Relaxed crystal structures

TaAs (Fm-3m), no spin, relaxed in r2SCAN:
{"group": "Fm-3m", "cell": {"a": 5.237}, "sites": [["Ta", "4a", 0, 0, 0], ["As", "4b", 0.5, 0.5, 0.5]]}
